Relaxed surfaces of V7Ir (I4/mmm)

Miller indices refer to the conventional cell with roughly a = 4.2 Å, c = 12.0 Å. A slab's termination, or an adsorbate's site, needn't be the most stable one. Unless it was free, the lattice is the bulk crystal's, which may come from another functional.

A (100) slab (5 Ir and 35 V atoms), relaxed in r2SCAN:
40
Lattice="4.2086 0 0 0 11.9193 0 0 0 22.9771" pbc="T T F"
V 0 0 7.291
V 2.104 1.515 7.301
V 2.104 4.497 7.348
V 2.104 7.422 7.348
V 2.104 10.404 7.301
V 0 2.93 7.385
Ir 0 5.96 7.43
V 0 8.989 7.385
Ir 2.104 0 9.363
V 0 1.5 9.383
V 2.104 3.009 9.379
V 0 4.426 9.384
V 2.104 5.96 9.39
V 0 7.493 9.384
V 2.104 8.91 9.379
V 0 10.419 9.383
V 0 0 11.489
V 2.104 1.513 11.489
V 0 2.933 11.489
V 2.104 4.444 11.489
Ir 0 5.96 11.489
V 2.104 7.475 11.489
V 0 8.987 11.489
V 2.104 10.406 11.489
Ir 2.104 0 13.614
V 0 1.5 13.595
V 2.104 3.009 13.599
V 0 4.426 13.593
V 2.104 5.96 13.587
V 0 7.493 13.593
V 2.104 8.91 13.599
V 0 10.419 13.595
Ir 0 5.96 15.547
V 0 2.93 15.593
V 2.104 4.497 15.629
V 2.104 7.422 15.629
V 0 8.989 15.593
V 0 0 15.686
V 2.104 1.515 15.676
V 2.104 10.404 15.676

A (114) slab (5 Ir and 35 V atoms), relaxed in r2SCAN:
40
Lattice="5.9518 0 0 2.9759 8.4227 0 0 0 23.0485" pbc="T T F"
V 5.952 2.104 7.329
V 1.506 4.208 7.344
V 4.446 4.208 7.344
V 1.489 0 7.373
V 4.462 0 7.373
V 2.976 2.114 7.398
Ir 2.976 6.338 7.445
V 5.952 6.288 7.373
V 5.952 0.062 9.431
V 1.486 2.105 9.395
V 4.466 2.105 9.395
V 2.976 4.195 9.406
Ir 5.952 4.213 9.421
V 4.472 6.328 9.438
V 7.431 6.328 9.438
V 5.952 8.399 9.401
V 1.496 0.001 11.498
V 4.456 0.001 11.498
Ir 2.976 2.114 11.524
V 5.952 2.114 11.524
V 2.976 6.308 11.489
V 1.496 4.227 11.55
V 4.456 4.227 11.55
V 5.952 6.343 11.559
V 2.976 0.033 13.643
Ir 5.952 0.015 13.628
V 5.952 4.166 13.617
V 2.976 4.252 13.648
V 4.455 6.322 13.61
V 7.448 6.322 13.61
V 1.486 2.123 13.654
V 4.466 2.123 13.654
Ir 5.952 6.313 15.604
V 1.506 0.02 15.704
V 4.446 0.02 15.704
V 2.976 2.114 15.651
V 5.952 2.124 15.719
V 4.462 4.228 15.675
V 7.441 4.228 15.675
V 2.976 6.363 15.676

A (001) slab (3 Ir and 21 V atoms), relaxed in r2SCAN with the first 12 atoms held:
24
Lattice="4.2086 0 0 0 4.2086 0 0 0 30.9317" pbc="T T F"
Ir 0 0 11.732
V 2.104 2.104 11.732
V 2.104 0 13.24
V 0 2.104 13.24
V 2.104 2.104 14.666
V 0 0 14.759
V 2.104 0 16.185
V 0 2.104 16.185
V 0 0 17.692
Ir 2.104 2.104 17.692
V 2.104 0 19.199
V 0 2.104 19.199
V 2.104 0 7.417
V 0 2.104 7.417
V 0 0 8.721
V 2.104 2.104 8.747
V 2.104 0 10.218
V 0 2.104 10.218
V 0 0 20.58
V 2.104 2.104 20.77
V 2.104 0 22.205
V 0 2.104 22.205
Ir 0 0 23.465
V 2.104 2.104 23.563

A (110) slab (4 Ir and 28 V atoms), relaxed in r2SCAN with the first 16 atoms held:
32
Lattice="5.9518 0 0 -2.9759 5.9596 0 0 0 24.9756" pbc="T T F"
V 1.488 1.507 10.256
V 4.464 1.507 10.256
V -1.488 4.452 10.256
V 1.488 4.452 10.256
Ir 0 0 11.744
V 2.976 0 11.744
V 2.976 2.933 11.744
V 0 3.026 11.744
V 1.488 1.507 13.232
V 4.464 1.507 13.232
V -1.488 4.452 13.232
V 1.488 4.452 13.232
V 0 0 14.72
Ir 2.976 0 14.72
V 0 2.933 14.72
V 2.976 3.026 14.72
V 1.358 1.522 7.401
V 4.594 1.522 7.401
V -1.618 4.438 7.401
V 1.618 4.438 7.401
V 0 0 8.74
Ir 2.976 0 8.718
V 0 2.963 8.767
V 2.976 2.996 8.767
V 1.487 1.507 16.239
V 4.465 1.507 16.239
V -1.489 4.453 16.239
V 1.489 4.453 16.239
Ir 0 0 17.546
V 2.976 2.84 17.544
V 0 3.12 17.544
V 2.976 0 17.653

A (101) slab (6 Ir and 42 V atoms), relaxed in r2SCAN:
48
Lattice="4.2086 0 0 0 12.6405 0 0 0 26.4653" pbc="T T F"
V 0 0.12 7.639
V 2.104 1.612 7.887
V 0 7.766 8.022
V 0 2.815 8.347
V 2.104 9.235 8.359
V 2.104 4.321 8.831
V 0 10.502 8.906
Ir 2.104 12.011 9.204
Ir 0 5.635 9.321
V 2.104 7.091 9.664
V 0 0.758 9.821
V 2.104 2.186 10.263
V 0 8.452 10.264
V 2.104 9.823 10.746
V 0 3.517 10.759
V 2.104 4.936 11.235
V 0 11.236 11.25
V 2.104 0.012 11.737
V 0 6.363 11.753
V 0 1.366 12.236
V 2.104 7.684 12.233
V 2.104 2.79 12.729
V 0 9.111 12.738
Ir 0 4.225 13.228
Ir 2.104 10.532 13.237
V 2.104 5.646 13.727
V 0 11.967 13.736
V 2.104 0.75 14.23
V 0 7.073 14.233
V 0 2.104 14.728
V 2.104 8.394 14.713
V 2.104 3.521 15.215
V 0 9.821 15.23
V 0 4.934 15.719
V 2.104 11.24 15.707
V 2.104 6.305 16.202
V 0 12.571 16.202
V 2.104 1.359 16.644
V 0 7.666 16.801
Ir 2.104 9.122 17.144
Ir 0 2.746 17.261
V 2.104 4.255 17.559
V 0 10.436 17.634
V 0 5.522 18.106
V 2.104 11.942 18.119
V 2.104 6.991 18.443
V 0 0.504 18.579
V 2.104 1.997 18.827

A (112) slab (4 Ir and 28 V atoms), relaxed in r2SCAN with the first 12 atoms held:
32
Lattice="5.9518 0 0 0 6.6613 0 0 0 24.5572" pbc="T T F"
V 1.488 6.016 10.637
V 4.464 6.016 10.637
V 0 4.002 11.294
Ir 2.976 4.002 11.294
V 1.488 1.989 11.952
V 4.464 1.989 11.952
V 2.976 0.049 12.646
V 0 6.627 12.605
V 1.488 4.686 13.299
V 4.464 4.686 13.299
Ir 0 2.673 13.957
V 2.976 2.673 13.957
V 2.976 2.617 7.524
V 0 2.78 7.51
V 1.48 0.701 8.012
V 4.472 0.701 8.012
V 2.976 5.359 8.58
Ir 0 5.405 8.668
V 1.495 3.324 9.283
V 4.456 3.324 9.283
V 2.976 1.282 9.964
V 0 1.381 9.964
V 1.487 0.665 14.586
V 4.465 0.665 14.586
V 2.976 5.273 15.286
V 0 5.361 15.282
V 1.525 3.295 16.01
V 4.427 3.295 16.01
Ir 2.976 1.278 16.51
V 0 1.309 16.575
V 1.413 6.034 17.065
V 4.539 6.034 17.065

A (103) slab (8 Ir and 56 V atoms), relaxed in r2SCAN:
64
Lattice="8.4171 0 0 -2.1043 8.6815 0 0 0 26.1162" pbc="T T F"
V 0.004 0.042 7.701
V 6.312 6.039 7.852
V 2.111 6.123 7.917
V 2.045 3.457 8.143
V 6.371 3.459 8.155
V 2.24 0.907 8.455
V 6.176 0.886 8.454
Ir -0.027 7.105 8.816
Ir 4.24 7.093 8.815
V 4.19 4.551 9.027
V 0.019 4.578 9.061
V 0.001 2.026 9.32
V 4.207 2.072 9.43
V 2.105 8.193 9.792
V 6.314 8.202 9.893
V 2.108 5.576 10.123
V 6.309 5.556 10.135
V 2.101 3.032 10.496
V 6.315 3.035 10.49
V 6.298 0.546 10.9
V 2.12 0.551 10.906
V 0.018 6.657 11.295
V 4.193 6.652 11.302
Ir 0.002 4.079 11.608
Ir 4.206 4.089 11.605
V -0.001 1.533 11.965
V 4.209 1.522 11.97
V 2.101 7.636 12.313
V 6.318 7.643 12.306
V 2.102 5.122 12.713
V 6.315 5.127 12.709
V 2.116 2.559 13.06
V 6.301 2.563 13.056
V 6.315 0 13.403
V -0.002 8.677 13.407
V -0.005 6.16 13.811
V 4.212 6.167 13.803
V 4.208 3.6 14.146
V 0.001 3.589 14.151
Ir -0.002 1.043 14.509
Ir 4.211 1.033 14.512
V 6.295 7.146 14.821
V 2.12 7.151 14.814
V 2.119 4.576 15.216
V 6.297 4.571 15.21
V 2.102 2.087 15.627
V 6.316 2.09 15.62
V 0.004 8.247 15.981
V 4.204 8.228 15.993
V -0.001 5.602 16.224
V 4.208 5.61 16.324
V 4.211 3.05 16.686
V -0.001 3.096 16.797
V -0.019 0.544 17.056
V 4.227 0.571 17.089
Ir 2.073 6.71 17.301
Ir 6.34 6.698 17.3
V 2.241 4.236 17.662
V 6.178 4.215 17.661
V 2.046 1.663 17.961
V 6.372 1.665 17.973
V 4.202 7.68 18.199
V 0.001 7.764 18.264
V -0.004 5.08 18.415

A (116) slab (14 Ir and 98 V atoms), relaxed in r2SCAN:
112
Lattice="5.9518 0 0 0 21.4682 0 0 0 26.1257" pbc="T T F"
Ir 2.976 0.167 7.547
V 0 21.196 7.606
V 1.445 2.085 7.847
V 4.506 2.085 7.847
V 1.501 12.843 7.928
V 4.451 12.843 7.928
V 2.976 14.828 8.145
V 0 4.137 8.216
V 2.976 4.123 8.152
V 0 14.878 8.214
V 1.477 6.142 8.52
V 4.474 6.142 8.52
V 1.477 16.925 8.507
V 4.475 16.925 8.507
V 2.976 18.902 8.842
V 2.976 8.144 8.896
Ir 0 8.181 9.001
Ir 0 18.931 8.974
V 1.489 10.219 9.244
V 4.463 10.219 9.244
V 1.482 21.042 9.399
V 4.47 21.042 9.399
V 0 12.388 9.709
V 0 1.651 9.778
V 2.976 12.392 9.769
V 2.976 1.752 9.855
V 1.49 3.739 10.205
V 4.462 3.739 10.205
V 1.49 14.467 10.159
V 4.462 14.467 10.159
V 0 5.765 10.593
Ir 2.976 5.782 10.602
V 0 16.516 10.573
Ir 2.976 16.53 10.577
V 1.492 7.84 10.992
V 4.46 7.84 10.992
V 1.494 18.568 10.999
V 4.458 18.568 10.999
V 2.976 9.845 11.299
V 0 9.937 11.361
V 2.976 20.594 11.384
V 0 20.659 11.487
V 1.489 1.25 11.84
V 4.463 1.25 11.84
V 1.483 11.947 11.768
V 4.469 11.947 11.768
Ir 0 14.039 12.231
V 2.976 14.034 12.222
Ir 0 3.328 12.294
V 2.976 3.329 12.293
V 1.477 5.394 12.717
V 4.475 5.394 12.717
V 1.483 16.115 12.677
V 4.469 16.115 12.677
V 0 7.42 13.033
V 0 18.143 13.031
V 2.976 7.457 13.093
V 2.976 18.202 13.094
V 1.499 9.482 13.409
V 4.453 9.482 13.409
V 1.493 20.23 13.448
V 4.459 20.23 13.448
V 0 11.548 13.833
Ir 2.976 11.549 13.832
V 0 0.842 13.903
Ir 2.976 0.838 13.894
V 1.487 13.627 14.286
V 4.465 13.627 14.286
V 1.493 2.93 14.358
V 4.459 2.93 14.358
V 2.976 15.686 14.638
V 0 15.751 14.742
V 2.976 4.94 14.765
V 0 5.032 14.826
V 1.484 7.037 15.134
V 4.468 7.037 15.134
V 1.482 17.777 15.127
V 4.47 17.777 15.127
Ir 0 9.095 15.524
V 2.976 9.111 15.533
Ir 0 19.815 15.549
V 2.976 19.829 15.553
V 1.486 11.138 15.92
V 4.466 11.138 15.92
V 1.486 0.41 15.967
V 4.466 0.41 15.967
V 0 13.124 16.271
V 2.976 13.225 16.347
V 0 2.484 16.357
V 2.976 2.489 16.416
V 1.494 15.303 16.727
V 4.458 15.303 16.727
V 1.487 4.657 16.882
V 4.465 4.657 16.882
Ir 2.976 6.695 17.124
V 0 6.733 17.23
Ir 2.976 17.414 17.152
V 0 17.443 17.284
V 1.498 8.735 17.606
V 4.453 8.735 17.606
V 1.499 19.42 17.618
V 4.453 19.42 17.618
V 2.976 -0.001 17.911
V 2.976 10.739 17.91
V 0 0.048 17.981
V 0 10.754 17.974
V 1.475 2.033 18.197
V 4.476 2.033 18.197
V 1.53 12.791 18.279
V 4.421 12.791 18.279
V 2.976 15.148 18.519
Ir 0 14.71 18.579

A (314) slab (9 Ir and 63 V atoms), relaxed in r2SCAN:
72
Lattice="6.6613 0 0 2.6589 13.0403 0 0 0 24.3194" pbc="T T F"
V 6.337 7.91 7.286
V 2.064 4.438 7.391
V 7.84 9.132 7.396
V 5.337 12.673 7.436
V 4.787 1.136 7.496
Ir 6.768 2.816 7.502
V 4.165 6.003 7.479
V 3.423 10.902 7.506
V 0.693 0.563 8.503
V 2.699 2.183 8.528
V 4.648 3.811 8.452
V 6.669 5.463 8.477
V 2.017 6.981 8.482
V 3.945 8.697 8.507
V 5.9 10.388 8.524
Ir 7.989 11.937 8.524
V 3.288 0.032 9.707
V 5.326 1.616 9.703
V 2.641 4.894 9.681
V 4.666 6.529 9.679
V 2 9.736 9.721
V 4.004 11.399 9.719
V 0.717 3.276 9.753
Ir 6.679 8.161 9.768
V 1.298 1.11 10.949
Ir 5.343 4.348 10.934
V 4.654 9.227 10.937
V 8.667 12.485 10.941
V 3.328 2.733 10.952
V 7.349 5.982 10.955
V 2.71 7.601 10.961
V 6.654 10.861 10.963
V 3.314 5.448 12.114
V 2.612 10.317 12.137
V 4.629 11.957 12.147
Ir 4.002 0.542 12.16
V 6.034 2.167 12.172
V 1.39 3.808 12.182
V 5.332 7.062 12.16
V 7.349 8.677 12.205
V 1.997 1.64 13.378
V 4.01 3.264 13.356
V 6.01 4.897 13.382
V 7.954 6.524 13.358
V 3.315 8.143 13.365
Ir 5.32 9.776 13.386
V 7.335 11.392 13.367
V 2.704 13.014 13.37
V 4.717 1.052 14.612
V 6.66 2.726 14.6
V 2.002 4.388 14.599
Ir 3.984 5.964 14.552
V 5.998 7.596 14.641
V 8.023 9.231 14.639
V 3.285 10.848 14.566
V 5.338 12.509 14.616
V 0.651 0.521 15.816
Ir 2.675 2.187 15.796
V 4.763 3.737 15.795
V 6.719 5.428 15.812
V 1.985 7.144 15.837
V 3.995 8.661 15.843
V 7.965 11.942 15.791
V 6.016 10.314 15.868
V 7.241 3.223 16.813
V 6.498 8.121 16.841
Ir 3.896 11.309 16.817
V 5.877 12.989 16.823
V 5.327 1.451 16.883
V 2.824 4.993 16.923
V 8.6 9.686 16.928
V 4.327 6.215 17.034

A (105) slab (10 Ir and 70 V atoms), relaxed in r2SCAN:
80
Lattice="4.2086 0 0 0 24.184 0 0 0 24.9311" pbc="T T F"
Ir 0 2.734 7.536
V 0 5.272 7.661
V 0 7.853 7.919
V 2.104 17.316 7.864
V 2.104 19.939 7.915
V 0 10.464 8.233
V 2.104 1.184 8.294
V 2.104 22.585 8.25
V 0 13.003 8.487
V 2.104 3.611 8.607
V 0 15.643 8.736
V 2.104 6.188 8.764
V 0 18.264 8.848
V 0 20.853 9.034
V 2.104 8.759 9.053
Ir 2.104 11.334 9.378
Ir 0 23.44 9.359
V 2.104 13.889 9.619
V 0 1.781 9.686
V 0 4.396 9.889
V 2.104 16.494 9.96
V 0 6.91 10.078
V 2.104 19.031 10.085
V 0 9.49 10.315
V 2.104 21.613 10.319
V 2.104 0.035 10.657
V 0 12.087 10.678
V 2.104 2.519 10.898
V 0 14.603 10.884
V 2.104 5.103 11.152
V 0 17.222 11.194
Ir 2.104 7.685 11.404
Ir 0 19.81 11.427
V 2.104 10.249 11.713
V 0 22.371 11.698
V 0 0.742 12.013
V 2.104 12.839 11.996
V 0 3.284 12.21
V 2.104 15.396 12.22
V 0 5.85 12.442
V 2.104 17.991 12.489
V 0 8.445 12.711
V 2.104 20.557 12.721
V 0 11.002 12.935
V 2.104 23.099 12.918
V 2.104 1.47 13.233
V 0 13.592 13.218
Ir 2.104 4.031 13.504
Ir 0 16.156 13.527
V 2.104 6.619 13.737
V 0 18.738 13.779
V 2.104 9.238 14.047
V 0 21.322 14.033
V 2.104 11.754 14.253
V 0 23.806 14.274
V 0 2.228 14.612
V 2.104 14.351 14.616
V 0 4.81 14.846
V 2.104 16.931 14.853
V 0 7.347 14.971
V 2.104 19.445 15.043
V 2.104 22.06 15.246
V 0 9.952 15.312
Ir 2.104 0.402 15.572
Ir 0 12.508 15.553
V 2.104 2.988 15.897
V 0 15.082 15.878
V 2.104 5.577 16.083
V 2.104 8.198 16.195
V 0 17.653 16.167
V 0 20.23 16.324
V 2.104 10.838 16.444
V 0 22.657 16.637
V 0 1.256 16.681
V 2.104 13.377 16.699
V 0 3.902 17.016
V 2.104 15.988 17.012
V 0 6.525 17.067
V 2.104 18.569 17.27
Ir 2.104 21.107 17.395

A (104) slab (9 Ir and 63 V atoms), relaxed in r2SCAN:
72
Lattice="4.2086 0 0 0 20.6267 0 0 0 24.3638" pbc="T T F"
V 0 1.71 7.42
V 0 4.135 7.419
V 0 11.819 7.422
V 0 9.26 7.463
V 0 14.423 7.487
V 0 17.056 7.503
V 0 19.615 7.515
Ir 0 6.726 7.575
V 2.104 5.092 8.539
V 2.104 10.256 8.491
V 2.104 12.837 8.462
Ir 2.104 15.427 8.512
V 2.104 18.049 8.523
V 2.104 0.045 8.569
V 2.104 2.614 8.551
V 2.104 7.692 8.553
V 0 0.866 9.708
V 0 11.113 9.701
V 0 13.691 9.66
V 0 16.327 9.717
V 0 18.892 9.687
Ir 0 3.435 9.812
V 0 5.987 9.832
V 0 8.608 9.781
Ir 2.104 12.023 10.94
V 2.104 14.608 10.94
V 2.104 1.723 11.013
V 2.104 4.291 11.049
V 2.104 6.826 10.997
V 2.104 9.431 10.97
V 2.104 17.227 10.952
V 2.104 19.779 10.957
V 0 15.478 12.061
V 0 18.067 12.097
Ir 0 0.009 12.182
V 0 7.725 12.196
V 0 10.322 12.182
V 0 12.92 12.168
V 0 2.578 12.267
V 0 5.167 12.302
V 2.104 16.354 13.315
V 2.104 0.866 13.407
V 2.104 3.418 13.412
V 2.104 6.037 13.424
Ir 2.104 8.622 13.424
V 2.104 11.214 13.394
V 2.104 13.818 13.366
V 2.104 18.922 13.35
V 0 14.658 14.532
V 0 4.318 14.646
V 0 12.037 14.583
Ir 0 17.21 14.552
V 0 1.753 14.677
V 0 6.953 14.704
V 0 9.532 14.663
V 0 19.779 14.656
V 2.104 2.596 15.841
V 2.104 12.953 15.811
V 2.104 15.553 15.825
V 2.104 18.031 15.813
V 2.104 20.6 15.795
Ir 2.104 5.217 15.852
V 2.104 7.808 15.902
V 2.104 10.389 15.873
V 0 1.03 16.849
Ir 0 13.919 16.789
V 0 3.589 16.861
V 0 6.222 16.877
V 0 8.826 16.941
V 0 11.385 16.901
V 0 16.51 16.944
V 0 18.935 16.944

A (211) slab (12 Ir and 84 V atoms), relaxed in r2SCAN:
96
Lattice="8.9329 0 0 -3.9865 12.7122 0 0 0 25.7145" pbc="T T F"
Ir 0.136 8.393 7.523
V 6.501 4.132 7.731
V 4.56 10.441 7.721
V 0.168 12.508 7.92
V 2.087 6.165 7.952
V -2.337 8.317 8.122
V -0.411 1.953 8.181
V 4.065 4.05 8.262
V 2.041 10.361 8.261
V -0.351 6.141 8.468
V -2.354 12.543 8.537
V 5.989 1.933 8.697
V 4.015 8.298 8.692
V 1.568 4.002 8.872
V -0.474 10.381 8.875
Ir 6.003 6.062 9.135
Ir 4.009 12.402 9.111
V 3.52 1.724 9.319
V 1.538 8.087 9.43
V -0.985 3.854 9.59
V -2.97 10.212 9.599
V 3.498 5.995 9.818
V 1.513 12.348 9.809
V 1.001 1.727 10.026
V -1.004 8.075 10.077
V 5.456 3.766 10.312
V 3.47 10.129 10.32
V 0.982 5.913 10.516
V -1.011 12.28 10.499
V 7.437 1.663 10.764
V 5.434 8.017 10.774
Ir 2.978 3.714 10.985
Ir 0.981 10.075 11.005
V -1.496 5.796 11.224
V -3.484 12.164 11.208
V 4.999 1.528 11.463
V 3.022 7.881 11.512
V 0.473 3.665 11.699
V -1.519 10.02 11.708
V 4.961 5.722 11.934
V 2.965 12.082 11.931
V 2.503 1.471 12.152
V 0.503 7.82 12.182
V 6.911 3.602 12.4
V 4.921 9.953 12.409
V 2.464 5.666 12.605
V 0.462 12.035 12.589
Ir 0.003 1.395 12.848
Ir -1.996 7.747 12.866
V 4.476 3.477 13.11
V 2.491 9.82 13.125
V 0.029 5.541 13.315
V -1.968 11.902 13.306
V 6.436 1.323 13.532
V 4.437 7.672 13.563
V 1.979 3.42 13.78
V -0.012 9.773 13.784
V 6.467 5.478 14.016
V 4.472 11.835 14.007
V 3.917 1.262 14.202
V 1.941 7.615 14.252
V -0.497 3.347 14.491
V -2.495 9.691 14.507
Ir 3.962 5.429 14.73
Ir 1.972 11.78 14.709
V 1.506 1.126 14.94
V -0.497 7.48 14.95
V 5.958 3.23 15.198
V 3.965 9.575 15.215
V 1.483 5.377 15.402
V -0.517 11.726 15.395
V 7.943 1.068 15.638
V 5.939 7.415 15.688
V 3.442 3.148 15.896
V 1.44 9.507 15.905
V -1.008 5.288 16.124
V -3.009 11.643 16.116
V 5.402 1.055 16.284
V 3.42 7.419 16.395
Ir 0.937 3.081 16.58
Ir -1.055 9.453 16.604
V 5.372 5.14 16.843
V 3.427 11.474 16.839
V 2.924 0.845 17.022
V 0.95 7.21 17.018
V 7.291 3.002 17.246
V 5.307 9.312 17.178
V 2.875 5.093 17.452
V -1.582 7.19 17.533
V 0.912 11.494 17.453
V 0.344 0.826 17.593
V 4.852 2.978 17.762
V 2.786 9.347 17.794
V 0.439 5.011 17.983
V -1.606 11.414 17.994
Ir 6.803 0.75 18.191

A (213) slab (7 Ir and 49 V atoms), relaxed in r2SCAN with the first 20 atoms held:
56
Lattice="6.6613 0 0 1.3295 9.3162 0 0 0 26.2265" pbc="T T F"
V 3.319 0.477 11.092
V 2.708 8.169 11.332
V 7.345 6.557 11.532
Ir 5.332 4.943 11.738
V 3.319 3.329 11.943
V 1.295 1.716 12.143
V 6.016 0.092 12.383
V 5.332 7.794 12.588
V 3.319 6.181 12.793
V 1.378 4.556 13.033
V 6.016 2.944 13.233
Ir 4.002 1.33 13.438
V 3.319 9.032 13.644
V 1.295 7.42 13.844
V 6.016 5.796 14.084
V 4.002 4.182 14.289
V 1.989 2.568 14.494
V 6.71 0.944 14.734
V 6.016 8.648 14.934
Ir 4.002 7.034 15.139
V 2.081 1.632 7.547
V 6.351 8.001 7.637
V 7.861 9.19 7.611
V 4.099 6.153 8.078
V 1.979 4.502 8.213
Ir 6.709 2.844 8.428
V 4.621 1.336 8.555
V 3.967 8.96 8.723
V 2.012 7.208 8.988
V 6.639 5.7 9.15
V 4.646 4.09 9.29
V 2.685 2.461 9.628
V 0.672 0.838 9.817
Ir 6.674 8.57 10.072
V 4.662 6.939 10.198
V 2.632 5.315 10.414
V 0.672 3.711 10.684
V 5.321 2.103 10.882
V 1.986 5.426 15.337
V 6.64 3.797 15.571
V 4.708 2.165 15.824
V 2.686 0.575 16.018
V 1.963 8.258 16.162
V 6.708 6.641 16.414
V 4.686 5.013 16.624
Ir 2.641 3.402 16.848
V 0.635 1.776 17.072
V 5.299 0.176 17.251
V 4.694 7.844 17.52
V 2.656 6.175 17.665
V 7.295 4.614 17.864
V 5.295 2.954 18.011
V 3.214 1.329 18.157
Ir 2.584 8.977 18.333
V 7.31 7.354 18.611
V 5.315 5.831 18.705

A (110) slab (8 Ir and 56 V atoms), relaxed in r2SCAN:
64
Lattice="5.9518 0 0 0 11.9193 0 0 0 26.4636" pbc="T T F"
V 1.421 1.489 7.486
V 4.531 1.489 7.486
V 1.555 4.47 7.486
V 4.397 4.47 7.486
V 0 0.047 8.706
V 2.976 5.913 8.706
Ir 2.976 0.081 8.779
V 0 2.934 8.836
V 2.976 3.025 8.836
Ir 0 5.878 8.779
V 0 8.835 8.882
V 2.976 9.044 8.882
V 1.496 7.475 10.191
V 4.456 7.475 10.191
V 1.48 10.404 10.191
V 4.472 10.404 10.191
V 1.492 1.508 10.301
V 4.46 1.508 10.301
V 1.484 4.451 10.301
V 4.468 4.451 10.301
Ir 2.976 5.961 11.737
V 0 8.911 11.701
V 2.976 8.968 11.701
Ir 0 11.918 11.737
V 2.976 -0.001 11.754
V 2.976 2.933 11.808
V 0 3.026 11.808
V 0 5.961 11.754
V 1.485 7.469 13.199
V 4.466 7.469 13.199
V 1.49 10.41 13.199
V 4.461 10.41 13.199
V 1.485 1.509 13.265
V 4.466 1.509 13.265
V 1.49 4.451 13.265
V 4.461 4.451 13.265
V 0 0.001 14.709
Ir 2.976 0.002 14.726
Ir 0 5.958 14.726
V 2.976 5.958 14.709
V 2.976 8.893 14.656
V 0 8.986 14.656
V 0 2.951 14.762
V 2.976 3.008 14.762
V 1.492 7.468 16.163
V 4.46 7.468 16.163
V 1.484 10.411 16.163
V 4.468 10.411 16.163
V 1.496 1.516 16.272
V 4.456 1.516 16.272
V 1.48 4.444 16.272
V 4.472 4.444 16.272
V 0 2.875 17.581
V 2.976 3.084 17.581
V 0 8.894 17.628
V 2.976 8.985 17.628
Ir 2.976 6.041 17.685
Ir 0 11.838 17.685
V 0 6.007 17.758
V 2.976 11.872 17.758
V 1.421 7.449 18.978
V 4.531 7.449 18.978
V 1.555 10.43 18.978
V 4.397 10.43 18.978
